Relaxed crystal structures

MgAl2GeN4 (Pc), relaxed in HSE06:
{"group": "Pn", "cell": {"a": 6.313, "b": 5.496, "c": 5.071, "beta": 90.08}, "sites": [["Ge", "2a", 0, 0.8362, 0], ["Al", "2a", 0.5015, 0.8387, -0.0019], ["Mg", "2a", 0.2502, 0.3359, -0.0096], ["Al", "2a", 0.7512, 0.3249, -0.0023], ["N", "2a", 0.0163, 0.8421, 0.3663], ["N", "2a", 0.4849, 0.8486, 0.37], ["N", "2a", 0.2535, 0.3397, 0.4072], ["N", "2a", 0.7478, 0.3052, 0.3702]]}

MgAl2SiN4 (Pc), relaxed in HSE06:
{"group": "Pn", "cell": {"a": 6.202, "b": 5.417, "c": 4.983, "beta": 89.96}, "sites": [["Si", "2a", 0, 0.8344, 0], ["Al", "2a", 0.501, 0.8434, 0.9968], ["Mg", "2a", 0.249, 0.3336, 0.9883], ["Al", "2a", 0.7508, 0.3236, 0.9966], ["N", "2a", 0.0159, 0.8397, 0.3492], ["N", "2a", 0.4842, 0.8648, 0.3755], ["N", "2a", 0.2636, 0.3344, 0.4125], ["N", "2a", 0.7375, 0.3009, 0.3756]]}
